Relaxed structures from a DFT study of these cases:
- MoCl5 adsorbed on a full inhibitor layer of trimethoxy(propyl)silane (bound by Si(nPr)(OMe)3 + H* → SiC5H13O2* + CH4O; 2.0 per nm²) on amorphous TiO2 with 4.1 OH per nm²
- the reaction MoCl5 → MoCl4* + Cl* at a full inhibitor layer of trimethoxy(propyl)silane (bound by Si(nPr)(OMe)3 + H* → SiC5H13O2* + CH4O; 2.0 per nm²) on amorphous TiO2 with 4.1 OH per nm²
- the reaction O-H* + MoCl5 → O-MoCl4* + HCl at a full inhibitor layer of trimethoxy(propyl)silane (bound by Si(nPr)(OMe)3 + H* → SiC5H13O2* + CH4O; 2.0 per nm²) on amorphous TiO2 with 4.1 OH per nm²
- the reaction O-[C5H13O2Si]* + MoCl5 → O-MoCl4* + [C5H13O2Si]Cl at a full inhibitor layer of trimethoxy(propyl)silane (bound by Si(nPr)(OMe)3 + H* → SiC5H13O2* + CH4O; 2.0 per nm²) on amorphous TiO2 with 4.1 OH per nm²
- MoCl5 adsorbed on a full inhibitor layer of trimethoxy(propyl)silane (bound by Si(nPr)(OMe)3 + H* → SiC5H13O2* + CH4O; 2.0 per nm²), less one molecule per cell, on amorphous TiO2 with 4.1 OH per nm²
- the reaction O-H* + MoCl5 → O-MoCl4* + HCl at a full inhibitor layer of trimethoxy(propyl)silane (bound by Si(nPr)(OMe)3 + H* → SiC5H13O2* + CH4O; 2.0 per nm²), less one molecule per cell, on amorphous TiO2 with 4.1 OH per nm²
- the reaction O-[C5H13O2Si]* + MoCl5 → O-MoCl4* + [C5H13O2Si]Cl* at a full inhibitor layer of trimethoxy(propyl)silane (bound by Si(nPr)(OMe)3 + H* → SiC5H13O2* + CH4O; 2.0 per nm²), less one molecule per cell, on amorphous TiO2 with 4.1 OH per nm²

They can include metastable forms and reference structures, such as a clean host or a free molecule. Learned potentials proposed many of the starting structures, and made any amorphous part.

A slab (C15Cl5H42MoO81Si3Ti36, net moment 1 μB), relaxed in r2SCAN+rVV10 with the first 47 atoms held:
183
Lattice="13 0 0 -6.5 11.2583 0 0 0 30" pbc="T T F"
O 7.145 3.862 6
O -3.152 5.491 6.403
O 4.19 3.112 6.476
O 3.922 0.177 6.751
Ti 8.773 4.061 6.781
O -2.293 8.465 6.923
O 9.6 2.466 7.042
Ti 5.65 3.967 7.07
Ti -2.344 6.75 7.475
Ti 3.905 1.723 7.724
O 5.365 5.664 7.66
Ti -2.189 10.043 7.885
O -0.652 6.258 7.987
Ti 9.406 1.253 8.396
O 8.118 4.448 8.43
O 4.618 8.38 8.356
O 4.009 11.092 8.418
O 5.609 2.754 8.466
O 7.615 0.843 8.588
O 2.293 1.978 8.579
O -0.467 9.516 8.633
O -3.709 9.711 8.83
Ti 5.281 6.845 9.042
O 4.681 0.531 9.054
O -3.212 6.684 9.059
O 7.301 7.459 9.077
O 1.489 4.777 9.332
O 6.505 10.214 9.357
Ti 4.756 9.804 9.48
Ti 6.247 1.338 9.596
Ti 8.244 5.801 9.605
Ti 0.101 5.889 9.558
Ti -5.105 9.102 9.731
O 9.809 2.031 9.945
O 3.756 6.204 9.909
Ti 1.299 1.832 10.098
Ti 0.307 9.35 10.187
O 2.165 9.78 10.227
O -0.526 1.768 10.281
O 6.402 5.481 10.282
O 0.693 7.411 10.531
Ti 2.87 4.807 10.566
O -1.097 5.112 10.661
O 4.293 3.589 10.766
O 5.373 8.192 10.752
O -0.17 11.157 10.923
O 1.778 0.325 10.963
O 6.779 2.568 11.066
Ti 10.99 1.419 11.2
O 8.896 5.043 11.157
O 1.813 3.079 11.344
O -1.389 8.984 11.265
O 4.379 10.716 11.287
Ti 5.811 4.258 11.444
O -4.379 8.744 11.42
Ti -2.457 4.949 11.832
Ti 2.651 10.139 11.965
O 10.685 3.055 12.138
O 1.975 5.523 12.1
O 8.754 0.721 12.159
Ti 1.518 7.299 12.29
Ti -2.834 8.572 12.325
O 4.705 5.591 12.384
Ti 5.078 7.514 12.369
O 3.123 8.144 12.367
O 0.916 9.354 12.415
O -2.436 6.762 12.527
Ti -0.76 10.438 12.603
Ti 2.134 0.075 12.73
Ti 7.446 1.859 12.689
O -2.699 10.608 12.735
O 6.812 7.007 12.959
O 11.896 1.186 13.08
Ti 1.869 3.384 13.209
O 6.362 3.871 13.305
O 6.249 0.745 13.468
O 5.427 8.957 13.528
O 2.115 1.634 13.607
O -5.584 10.31 13.575
O -2.22 4.747 13.779
O 0.461 6.85 13.819
Ti -1.461 2.985 13.863
O 0.248 3.695 13.917
H 0.195 5.918 13.904
Ti 7.319 8.367 14.005
O -1.174 9.145 13.954
Ti 5.324 10.808 13.968
O 8.383 2.572 14.144
O -3.774 8.164 14.058
O 3.467 10.565 14.126
O 3.264 3.987 14.221
Ti 4.786 4.93 14.202
Ti -2.92 6.428 14.428
O 4.344 6.635 14.714
H 7.109 0.347 14.976
O 8.557 5.589 15.038
Ti 7.514 4.132 15.063
Ti -0.337 8.232 15.219
O 1.47 8.781 15.196
O 10.779 2.443 15.383
O -1.602 6.847 15.535
O 7.826 0.315 15.635
O 5.902 11.22 15.598
O 5.899 4.638 15.672
O 6.781 7.999 15.685
H -3.558 9.961 15.678
Ti 9.077 1.83 15.824
Ti 2.634 9.981 15.791
H 1.473 2.254 15.9
H 3.07 0.428 16.108
Ti 5.067 7.555 16.129
O 4.094 9.041 16.358
C -3.64 10.682 16.494
H -0.034 2.737 16.63
O 8.185 3.175 16.555
C 0.857 2.124 16.795
O -0.644 9.159 16.777
Si 0.329 0.361 16.893
O 9.794 0.399 16.916
H 2.426 4.396 17.053
O -4.925 10.601 17.098
H -2.892 10.427 17.243
H 10.691 0.347 17.302
H 4.813 3.603 17.725
H -3.091 6.454 17.718
O 5.008 6.713 17.716
O 1.741 9.547 17.786
H 0.912 4.668 17.916
H 7.796 7.826 17.88
H 5.491 0.549 18.013
C 1.62 2.63 18.023
C 1.866 4.133 17.956
H 2.575 2.101 18.1
H 7.717 5.291 18.118
Si 0.087 9.631 18.136
O 12.335 0.138 18.191
H -0.428 6.77 18.303
H -2.8 8.081 18.32
Cl -1.971 3.683 18.403
C -3.293 7.134 18.549
H 5.9 9.333 18.524
C 6.15 0.066 18.744
H 7.081 0.645 18.716
H 6.214 3.217 18.746
C 8.209 7.306 18.748
H 3.487 8.986 18.726
C 5.156 3.498 18.759
H 2.429 4.495 18.818
H 1.066 2.39 18.937
C 2.621 9.607 18.935
C 7.486 5.968 18.951
H 1.191 7.021 19.012
Si 5.645 6.119 19.096
C 6 10.273 19.067
H 2.924 10.641 19.105
H 4.587 2.708 19.247
C 0.117 7.18 19.161
O -0.179 8.562 19.338
H -2.819 6.72 19.444
H 3.457 0.283 19.507
O 4.949 4.698 19.493
H 6.982 10.305 19.54
H 8.025 7.958 19.61
H 7.867 5.462 19.848
H 2.101 9.224 19.813
H -2.514 9.888 19.833
H 5.224 10.321 19.828
C 5.526 0.128 20.147
H -0.194 6.648 20.059
Cl 8.623 2.409 20.194
C -2.425 10.925 20.167
O 5.205 7.191 20.253
H 5.589 1.155 20.521
Mo 10.758 3.218 20.545
H -0.388 10.774 20.839
Cl -0.133 3.98 21.096
H -2.848 10.988 21.171
Cl 11.293 1.249 21.474
C 5.554 6.986 21.615
H 6.641 6.933 21.743
Cl 9.896 4.792 21.886
H 5.108 6.065 22
H 5.178 7.831 22.192

A slab (C15Cl5H42MoO81Si3Ti36, net moment 1 μB), relaxed in r2SCAN+rVV10 with the first 47 atoms held:
183
Lattice="13 0 0 -6.5 11.2583 0 0 0 30" pbc="T T F"
O 7.145 3.862 6
O -3.152 5.491 6.403
O 4.19 3.112 6.476
O 3.922 0.177 6.751
Ti 8.773 4.061 6.781
O -2.293 8.465 6.923
O 9.6 2.466 7.042
Ti 5.65 3.967 7.07
Ti -2.344 6.75 7.475
Ti 3.905 1.723 7.724
O 5.365 5.664 7.66
Ti -2.189 10.043 7.885
O -0.652 6.258 7.987
Ti 9.406 1.253 8.396
O 8.118 4.448 8.43
O 4.618 8.38 8.356
O 4.009 11.092 8.418
O 5.609 2.754 8.466
O 7.615 0.843 8.588
O 2.293 1.978 8.579
O -0.467 9.516 8.633
O -3.709 9.711 8.83
Ti 5.281 6.845 9.042
O 4.681 0.531 9.054
O -3.212 6.684 9.059
O 7.301 7.459 9.077
O 1.489 4.777 9.332
O 6.505 10.214 9.357
Ti 4.756 9.804 9.48
Ti 6.247 1.338 9.596
Ti 8.244 5.801 9.605
Ti 0.101 5.889 9.558
Ti -5.105 9.102 9.731
O 9.809 2.031 9.945
O 3.756 6.204 9.909
Ti 1.299 1.832 10.098
Ti 0.307 9.35 10.187
O 2.165 9.78 10.227
O -0.526 1.768 10.281
O 6.402 5.481 10.282
O 0.693 7.411 10.531
Ti 2.87 4.807 10.566
O -1.097 5.112 10.661
O 4.293 3.589 10.766
O 5.373 8.192 10.752
O -0.17 11.157 10.923
O 1.778 0.325 10.963
O 6.782 2.571 11.056
Ti 10.988 1.413 11.2
O 8.895 5.035 11.154
O 1.816 3.082 11.332
O -1.392 8.988 11.288
O 4.379 10.713 11.277
Ti 5.81 4.26 11.44
O -4.384 8.748 11.421
Ti -2.46 4.95 11.832
Ti 2.656 10.131 11.964
O 10.698 3.051 12.132
O 1.978 5.528 12.095
O 8.759 0.712 12.153
Ti 1.512 7.3 12.294
Ti -2.851 8.574 12.334
O 4.729 5.605 12.39
Ti 5.083 7.524 12.376
O 3.123 8.14 12.371
O 0.917 9.353 12.414
O -2.455 6.762 12.532
Ti -0.769 10.429 12.614
Ti 2.111 0.067 12.737
Ti 7.441 1.844 12.668
O -2.717 10.601 12.754
O 6.828 7.036 12.961
O 11.884 1.168 13.11
Ti 1.852 3.372 13.185
O 6.375 3.868 13.296
O 6.238 0.751 13.46
O -5.664 10.318 13.526
O 2.039 1.623 13.61
O 5.401 8.942 13.58
O -2.255 4.74 13.779
O 0.426 6.836 13.8
Ti -1.471 2.995 13.861
O 0.23 3.739 13.877
H 0.167 5.9 13.874
Ti 7.314 8.381 14.025
O -1.149 9.183 14.006
Ti 5.34 10.807 14.017
O 8.397 2.561 14.11
O 3.3 3.932 14.126
O -3.778 8.182 14.068
O 3.485 10.558 14.115
Ti 4.799 4.899 14.198
Ti -2.95 6.425 14.43
O 4.343 6.582 14.752
H 7.085 0.309 14.987
O 8.527 5.58 15.037
Ti 7.511 4.105 15.055
Ti -0.336 8.203 15.24
O 1.474 8.729 15.173
O 10.788 2.43 15.378
O -1.636 6.844 15.531
O 7.828 0.272 15.615
O 5.892 4.569 15.678
O 6.793 7.961 15.7
O 5.893 11.221 15.716
Ti 9.076 1.797 15.763
H 0.585 2.598 15.773
Ti 2.639 9.929 15.761
H 2.984 2.296 16.182
H 1.981 4.655 16.211
Ti 5.083 7.501 16.154
O -4.621 10.762 16.181
O 4.095 8.983 16.327
H -2.575 10.883 16.374
O 8.181 3.117 16.527
H 10.852 0.332 16.748
Si 0.629 0.394 16.717
C 0.904 2.213 16.742
O 9.88 0.349 16.792
O -0.582 9.055 16.848
H -3.298 9.33 16.825
C -3.427 10.414 16.87
C 2.348 2.666 16.992
C 2.452 4.186 17.079
H 3.49 4.519 17.12
H 0.227 2.674 17.468
H 5.998 0.617 17.554
H 8.06 6.741 17.566
H 7.156 9.226 17.645
H 9.75 4.893 17.747
O 5.062 6.67 17.749
O 1.812 9.556 17.767
H 2.731 2.222 17.916
H -3.452 10.729 17.918
H 1.951 4.56 17.974
H -2.531 6.468 18.096
Si 0.166 9.654 18.151
H 7.266 4.479 18.313
O -6.248 11.178 18.29
C -3.258 5.733 18.447
C 6.208 0.152 18.524
C 8.346 6.338 18.543
H -0.188 6.837 18.535
H 5.617 9.443 18.528
C 6.663 9.734 18.473
H 4.981 3.198 18.596
H 3.373 8.583 18.727
H 8.269 0.766 18.811
H 3.399 10.366 18.825
C 2.769 9.48 18.855
C 7.287 5.328 19.005
H 5.269 0.177 19.089
H 7.11 2.028 19.103
Cl 11.111 1.916 19.194
Si 5.579 6.03 19.161
H 8.366 7.191 19.232
C 7.291 0.962 19.261
H -2.924 5.358 19.419
C 0.191 7.311 19.446
H 7.153 9.468 19.405
H 1.266 7.124 19.527
O -0.083 8.713 19.454
C 4.716 3.507 19.613
O 4.526 4.909 19.707
H 2.242 9.436 19.806
H 3.78 3.02 19.893
Cl 0.99 3.106 20.025
H 7.578 4.904 19.977
O 5.521 7.29 20.206
H 5.503 3.174 20.297
H -0.31 6.864 20.304
Mo -0.195 1.162 20.49
Cl 1.779 0.097 20.846
C 7.341 0.673 20.755
H 0.983 10.868 20.96
Cl 5.075 10.555 21.089
H 6.404 0.966 21.237
H 8.154 1.219 21.237
C 5.835 7.093 21.579
H 6.863 6.734 21.703
H 5.15 6.374 22.037
H 5.74 8.051 22.088
Cl -0.655 2.034 22.5

A slab (C15Cl5H42MoO81Si3Ti36, net moment 1 μB), relaxed in r2SCAN+rVV10 with the first 47 atoms held:
183
Lattice="13 0 0 -6.5 11.2583 0 0 0 30" pbc="T T F"
O 7.145 3.862 6
O -3.152 5.491 6.403
O 4.19 3.112 6.476
O 3.922 0.177 6.751
Ti 8.773 4.061 6.781
O -2.293 8.465 6.923
O 9.6 2.466 7.042
Ti 5.65 3.967 7.07
Ti -2.344 6.75 7.475
Ti 3.905 1.723 7.724
O 5.365 5.664 7.66
Ti -2.189 10.043 7.885
O -0.652 6.258 7.987
Ti 9.406 1.253 8.396
O 8.118 4.448 8.43
O 4.618 8.38 8.356
O 4.009 11.092 8.418
O 5.609 2.754 8.466
O 7.615 0.843 8.588
O 2.293 1.978 8.579
O -0.467 9.516 8.633
O -3.709 9.711 8.83
Ti 5.281 6.845 9.042
O 4.681 0.531 9.054
O -3.212 6.684 9.059
O 7.301 7.459 9.077
O 1.489 4.777 9.332
O 6.505 10.214 9.357
Ti 4.756 9.804 9.48
Ti 6.247 1.338 9.596
Ti 8.244 5.801 9.605
Ti 0.101 5.889 9.558
Ti -5.105 9.102 9.731
O 9.809 2.031 9.945
O 3.756 6.204 9.909
Ti 1.299 1.832 10.098
Ti 0.307 9.35 10.187
O 2.165 9.78 10.227
O -0.526 1.768 10.281
O 6.402 5.481 10.282
O 0.693 7.411 10.531
Ti 2.87 4.807 10.566
O -1.097 5.112 10.661
O 4.293 3.589 10.766
O 5.373 8.192 10.752
O -0.17 11.157 10.923
O 1.778 0.325 10.963
O 6.776 2.57 11.055
Ti 10.989 1.417 11.2
O 8.888 5.048 11.16
O 1.814 3.081 11.336
O -1.387 8.99 11.28
O 4.395 10.701 11.321
Ti 5.811 4.257 11.441
O -4.364 8.699 11.393
Ti -2.464 4.954 11.829
Ti 2.633 10.139 11.974
O 8.744 0.725 12.132
O 10.683 3.065 12.117
O 1.97 5.517 12.099
Ti 1.504 7.29 12.294
Ti -2.847 8.562 12.322
O 4.713 5.574 12.406
Ti 5.065 7.486 12.359
O 3.11 8.117 12.351
O 0.911 9.351 12.417
O -2.426 6.761 12.538
Ti -0.781 10.43 12.605
Ti 2.085 0.051 12.737
Ti 7.43 1.848 12.673
O -2.731 10.587 12.754
O 6.826 7.019 12.939
O 11.861 1.199 13.068
Ti 1.838 3.377 13.197
O 6.384 3.855 13.296
O -5.782 10.253 13.279
O 6.233 0.745 13.463
O 1.983 1.618 13.588
O 5.334 8.851 13.619
Ti -1.473 2.993 13.847
O -2.273 4.736 13.78
O 0.427 6.818 13.816
Ti 5.287 10.754 13.846
O 0.224 3.74 13.912
H 0.159 5.884 13.883
O -3.788 8.176 14.044
Ti 7.302 8.377 13.985
O -1.145 9.169 13.999
O 3.424 10.534 14.046
O 8.401 2.55 14.12
O 3.273 3.915 14.178
Ti 4.787 4.871 14.223
Ti -2.959 6.425 14.424
O 4.346 6.542 14.78
H 7.083 0.327 15.015
O 8.521 5.587 15.05
Ti 7.52 4.098 15.054
Ti -0.332 8.185 15.227
O 1.471 8.723 15.171
O 10.804 2.429 15.371
O -1.648 6.833 15.539
O 5.897 11.123 15.507
O 7.828 0.288 15.641
H -2.499 10.427 15.555
O -4.523 10.733 15.628
O 5.895 4.512 15.687
O 6.818 7.981 15.679
Ti 2.629 9.941 15.737
Ti 9.091 1.802 15.768
H 0.461 2.441 15.998
Ti 5.097 7.559 16.114
H 2.949 2.244 16.332
O 4.081 9.017 16.297
C -3.298 10.403 16.292
H 1.782 4.476 16.443
Si 0.707 0.095 16.469
O 8.221 3.135 16.537
H 10.888 0.316 16.717
H -3.358 9.398 16.715
O 9.921 0.363 16.785
O -0.569 9.04 16.844
C 0.88 1.902 16.854
H -3.068 11.121 17.085
C 2.265 2.487 17.153
C 2.203 4.001 17.334
H 3.187 4.436 17.52
H 0.202 2.124 17.689
O 5.041 6.714 17.697
H -2.97 6.972 17.81
O 1.845 9.568 17.756
O 6.893 10.485 17.815
H 7.848 5.542 17.893
H 6.082 0.487 18.004
H 4.948 2.958 18.03
H 2.684 2.03 18.057
Cl -2.104 4.014 18.114
H 1.562 4.255 18.184
H -0.335 6.584 18.207
H 7.794 8.053 18.159
Si 0.219 9.463 18.19
H 6.615 3.452 18.356
H 3.662 10.079 18.593
H 1.381 6.777 18.659
C 5.623 3.343 18.801
C 7.579 6.015 18.846
C -3.266 7.364 18.788
C 2.802 9.468 18.845
C 8.219 7.404 18.932
H -2.816 8.354 18.89
C -0.345 11.082 18.876
Si 5.729 6.046 19.015
C 0.348 6.926 18.993
H 3.109 8.43 18.967
H -4.508 10.257 19.119
H -2.39 10.419 19.116
C -5.508 10.697 19.087
H 1.057 0.503 19.331
O 5.122 4.563 19.32
O 0.101 8.292 19.318
H 6.945 0.255 19.502
H 5.682 2.619 19.616
H 7.993 5.365 19.628
H -2.816 6.729 19.557
C -1.672 11.049 19.649
H 4.388 0.793 19.664
H 2.35 9.836 19.768
H 6.874 10.202 19.836
H 0.184 6.329 19.89
H 7.957 7.862 19.892
Mo 10.92 3.158 20.119
Cl 11.191 0.919 20.273
Cl 8.673 2.726 20.339
O 5.238 7.003 20.251
Cl 0.194 3.301 20.495
H -1.117 9.53 21.094
C -1.523 10.542 21.077
C 5.542 6.662 21.595
H -2.486 10.534 21.593
H -0.847 11.186 21.645
Cl -2.327 4.675 21.771
H 6.625 6.617 21.76
H 5.106 5.695 21.863
H 5.124 7.432 22.244

A slab (C15H42O81Si3Ti36), relaxed in r2SCAN+rVV10 with the first 47 atoms held:
177
Lattice="13 0 0 -6.5 11.2583 0 0 0 30" pbc="T T F"
O 7.145 3.862 6
O -3.152 5.491 6.403
O 4.19 3.112 6.476
O 3.922 0.177 6.751
Ti 8.773 4.061 6.781
O -2.293 8.465 6.923
O 9.6 2.466 7.042
Ti 5.65 3.967 7.07
Ti -2.344 6.75 7.475
Ti 3.905 1.723 7.724
O 5.365 5.664 7.66
Ti -2.189 10.043 7.885
O -0.652 6.258 7.987
Ti 9.406 1.253 8.396
O 8.118 4.448 8.43
O 4.618 8.38 8.356
O 4.009 11.092 8.418
O 5.609 2.754 8.466
O 7.615 0.843 8.588
O 2.293 1.978 8.579
O -0.467 9.516 8.633
O -3.709 9.711 8.83
Ti 5.281 6.845 9.042
O 4.681 0.531 9.054
O -3.212 6.684 9.059
O 7.301 7.459 9.077
O 1.489 4.777 9.332
O 6.505 10.214 9.357
Ti 4.756 9.804 9.48
Ti 6.247 1.338 9.596
Ti 8.244 5.801 9.605
Ti 0.101 5.889 9.558
Ti -5.105 9.102 9.731
O 9.809 2.031 9.945
O 3.756 6.204 9.909
Ti 1.299 1.832 10.098
Ti 0.307 9.35 10.187
O 2.165 9.78 10.227
O -0.526 1.768 10.281
O 6.402 5.481 10.282
O 0.693 7.411 10.531
Ti 2.87 4.807 10.566
O -1.097 5.112 10.661
O 4.293 3.589 10.766
O 5.373 8.192 10.752
O -0.17 11.157 10.923
O 1.778 0.325 10.963
O 6.795 2.55 11.102
Ti 10.978 1.422 11.2
O 8.886 5.025 11.151
O -1.389 8.98 11.248
O 1.814 3.084 11.335
O 4.389 10.724 11.27
Ti 5.827 4.222 11.426
O -4.397 8.835 11.452
Ti -2.463 4.954 11.819
Ti 2.659 10.164 11.961
O 10.69 3.061 12.138
O 1.966 5.521 12.098
O 8.797 0.739 12.178
O 4.692 5.587 12.346
Ti 1.512 7.297 12.281
O 3.119 8.129 12.336
Ti -2.81 8.612 12.311
Ti 5.06 7.505 12.354
O 0.918 9.361 12.421
O -2.486 6.78 12.486
Ti -0.713 10.487 12.626
Ti 2.136 0.038 12.721
O -2.67 10.64 12.74
Ti 7.506 1.89 12.789
O 6.806 6.978 12.949
O 11.865 1.178 13.128
Ti 1.862 3.368 13.199
O 6.301 3.857 13.318
O 6.311 0.734 13.502
O 5.47 8.962 13.471
O 2.124 1.61 13.56
O -5.604 10.352 13.68
O -2.186 4.784 13.758
H 0.132 5.869 13.837
O 0.38 6.806 13.764
Ti -1.475 3.016 13.87
O 0.244 3.676 13.918
O -1.197 9.117 13.938
Ti 7.307 8.334 13.991
O 3.48 10.43 14.011
Ti 5.381 10.797 13.966
Ti 4.738 4.955 14.148
O -3.783 8.196 14.05
O 8.4 2.646 14.2
O 3.238 3.97 14.214
Ti -2.939 6.462 14.381
O 4.259 6.671 14.633
Ti 7.469 4.205 15.009
O 8.554 5.632 14.951
O 1.494 8.649 15.103
Ti -0.369 8.168 15.164
O 10.847 2.561 15.457
O -1.645 6.855 15.548
O 5.874 4.877 15.616
Ti 2.732 9.764 15.586
O 6.751 7.922 15.661
O 5.687 11.186 15.691
H 1.726 1.772 15.894
O 8.46 0.316 15.996
H -3.816 10.814 15.978
Ti 5.084 7.357 16.132
Ti 9.23 2.127 16.219
O 4.115 8.882 16.33
H 0.291 2.637 16.377
O 8.022 3.393 16.572
H -3.871 9.143 16.565
C 1.017 1.894 16.72
H 7.968 0.125 16.812
O -0.526 9.057 16.796
H 3.414 3.375 16.93
C -4.004 10.185 16.855
Si 0.143 0.288 16.978
H 2.018 4.423 17.112
O -5.32 10.357 17.371
H 7.88 6.882 17.509
C 2.609 3.652 17.614
H -3.27 10.435 17.626
H -0.353 5.674 17.665
O 1.832 9.641 17.739
O 4.983 6.591 17.771
O 9.802 1.787 17.889
H 5.757 3.853 17.853
C 1.753 2.436 17.954
H -2.707 6.941 17.975
H 10.645 1.321 18.08
O 0.928 7.233 18.147
Si 0.422 8.784 18.071
O 12.09 0.364 18.249
H 2.392 1.657 18.389
H 3.641 10.37 18.397
H 3.065 4.096 18.502
H 8.284 5.468 18.452
C 0.121 6.124 18.54
C 8.212 6.56 18.499
H 1.021 2.694 18.727
C -3.415 7.152 18.78
C 2.82 9.78 18.792
C 5.86 3.681 18.926
H -3.492 8.238 18.885
H 0.766 5.387 19.018
H 3.192 8.8 19.092
H 5.323 2.769 19.196
H 6.92 3.548 19.158
H -0.663 6.421 19.241
Si 5.471 6.335 19.31
H -1.447 9.065 19.525
C 7.184 6.993 19.551
H 7.131 8.089 19.563
C -0.396 9.363 19.63
H 2.374 10.307 19.637
H -0.415 10.461 19.626
C 5.917 11.203 19.576
O 5.309 4.753 19.681
H -3.005 6.759 19.716
H 5.863 10.115 19.651
H 0.419 0.272 19.859
H 2.499 6.708 19.983
H 11.689 0.391 20.254
O 4.5 7.119 20.369
H 7.519 6.699 20.554
C 3.237 6.621 20.787
H 0.208 7.755 20.947
C 0.136 8.847 20.973
H 3.311 5.575 21.093
H 1.156 9.204 21.139
H 2.902 7.217 21.638
H -1.757 8.87 22.027
C -0.747 9.269 22.141
H -0.826 10.357 22.196
H -0.349 8.912 23.092

A slab (C15Cl4H41MoO81Si3Ti36, net moment 1 μB), relaxed in r2SCAN+rVV10 with the first 47 atoms held:
181
Lattice="13 0 0 -6.5 11.2583 0 0 0 30" pbc="T T F"
O 7.145 3.862 6
O -3.152 5.491 6.403
O 4.19 3.112 6.476
O 3.922 0.177 6.751
Ti 8.773 4.061 6.781
O -2.293 8.465 6.923
O 9.6 2.466 7.042
Ti 5.65 3.967 7.07
Ti -2.344 6.75 7.475
Ti 3.905 1.723 7.724
O 5.365 5.664 7.66
Ti -2.189 10.043 7.885
O -0.652 6.258 7.987
Ti 9.406 1.253 8.396
O 8.118 4.448 8.43
O 4.618 8.38 8.356
O 4.009 11.092 8.418
O 5.609 2.754 8.466
O 7.615 0.843 8.588
O 2.293 1.978 8.579
O -0.467 9.516 8.633
O -3.709 9.711 8.83
Ti 5.281 6.845 9.042
O 4.681 0.531 9.054
O -3.212 6.684 9.059
O 7.301 7.459 9.077
O 1.489 4.777 9.332
O 6.505 10.214 9.357
Ti 4.756 9.804 9.48
Ti 6.247 1.338 9.596
Ti 8.244 5.801 9.605
Ti 0.101 5.889 9.558
Ti -5.105 9.102 9.731
O 9.809 2.031 9.945
O 3.756 6.204 9.909
Ti 1.299 1.832 10.098
Ti 0.307 9.35 10.187
O 2.165 9.78 10.227
O -0.526 1.768 10.281
O 6.402 5.481 10.282
O 0.693 7.411 10.531
Ti 2.87 4.807 10.566
O -1.097 5.112 10.661
O 4.293 3.589 10.766
O 5.373 8.192 10.752
O -0.17 11.157 10.923
O 1.778 0.325 10.963
O 6.786 2.553 11.108
Ti 10.984 1.42 11.194
O 8.883 5.039 11.159
O 1.82 3.081 11.337
O -1.391 8.987 11.274
O 4.382 10.726 11.268
Ti 5.82 4.235 11.432
O -4.391 8.793 11.438
Ti -2.464 4.964 11.822
Ti 2.658 10.155 11.972
O 10.675 3.064 12.127
O 1.969 5.521 12.1
O 8.774 0.748 12.179
O 4.686 5.585 12.33
Ti 1.517 7.302 12.283
O 3.119 8.138 12.319
Ti -2.828 8.606 12.326
Ti 5.069 7.511 12.364
O 0.916 9.357 12.415
O -2.463 6.781 12.507
Ti -0.727 10.463 12.632
Ti 2.13 0.063 12.734
Ti 7.478 1.873 12.763
O -2.688 10.631 12.751
O 6.803 6.97 12.974
O 11.897 1.192 13.073
Ti 1.868 3.388 13.198
O 6.293 3.872 13.341
O 6.29 0.743 13.489
O 5.48 8.961 13.48
O 2.106 1.634 13.591
O -5.59 10.339 13.65
Ti -1.462 3.011 13.833
O -2.212 4.767 13.761
O 0.431 6.823 13.803
O 0.242 3.715 13.88
H 0.165 5.89 13.87
Ti 5.361 10.812 13.931
Ti 7.302 8.33 14.024
O -1.181 9.149 13.984
O 3.491 10.452 13.963
Ti 4.73 4.982 14.136
O -3.785 8.184 14.065
O 8.381 2.647 14.221
O 3.238 3.995 14.242
Ti -2.929 6.452 14.402
O 4.232 6.724 14.542
O 8.57 5.61 15.021
Ti 7.433 4.233 15.056
O 1.472 8.759 15.093
Ti -0.332 8.182 15.198
O 10.826 2.485 15.384
O -1.625 6.839 15.534
O 12.243 0.037 15.611
O 5.857 4.962 15.618
Ti 2.707 9.883 15.622
O 6.734 7.895 15.681
H -3.528 10.047 15.795
H 2.902 0.564 15.923
Ti 9.127 2.064 15.951
H 1.491 2.394 15.993
O 8.661 0.368 16.065
Ti 4.999 7.426 16.055
O 4.163 9.011 16.261
H -0.148 2.843 16.391
C -3.719 10.883 16.471
O 7.969 3.33 16.585
C 0.712 2.275 16.753
Si 0.208 0.494 16.853
O -0.495 8.949 16.87
O -5.024 10.756 17.029
H 2.163 4.595 17.097
H 4.095 3.562 17.244
H -2.982 10.847 17.276
H 5.782 3.171 17.623
H 0.515 4.929 17.618
O 4.567 6.559 17.591
H -3.891 7.701 17.62
O 1.929 9.545 17.749
Cl -2.409 4.809 17.796
O 10.009 1.98 17.942
C 1.438 4.409 17.893
H 7.453 5.769 17.943
H 10.747 1.332 18.082
C 1.18 2.914 18.066
C 4.788 3.311 18.051
O 12.245 0.271 18.185
H 6.773 8.263 18.223
Si 0.355 9.222 18.209
H 2.087 2.42 18.431
H 6.058 0.244 18.527
H 4.465 2.375 18.515
C -4.148 7.993 18.642
H 3.543 10.498 18.612
H 3.552 8.724 18.749
H -3.925 9.057 18.745
H 0.421 2.766 18.842
H 1.824 4.864 18.806
C 2.929 9.617 18.788
Si 5.23 5.881 18.925
C 7.052 6.204 18.869
C 7.387 7.699 18.934
O 4.789 4.312 19.057
H -1.289 6.923 19.072
O 0.548 7.896 19.144
C -0.471 10.595 19.144
H 7.01 10.232 19.195
H -1.531 10.301 19.172
Mo 9.776 3.373 19.309
H -3.503 7.437 19.326
C 6.292 11.019 19.409
Cl 7.672 2.876 19.727
H 7.545 5.695 19.699
C -0.519 7.216 19.789
H 2.454 9.687 19.768
H 7.119 8.068 19.929
H 0.287 0.555 19.972
H 5.476 10.611 20.005
H 2.6 6.814 20.057
H -0.115 6.317 20.256
O 4.664 6.608 20.272
H 7.488 0.103 20.544
Cl 11.11 2.154 20.631
H -0.978 7.838 20.565
C -0.006 10.904 20.57
H 5.384 1.505 20.756
C 3.343 6.441 20.768
Cl 9.905 5.066 20.886
H 3.139 5.388 20.983
H 0.109 9.973 21.137
C 5.525 0.568 21.302
H 4.542 0.097 21.394
H 3.258 7.012 21.694
H 5.877 0.814 22.306
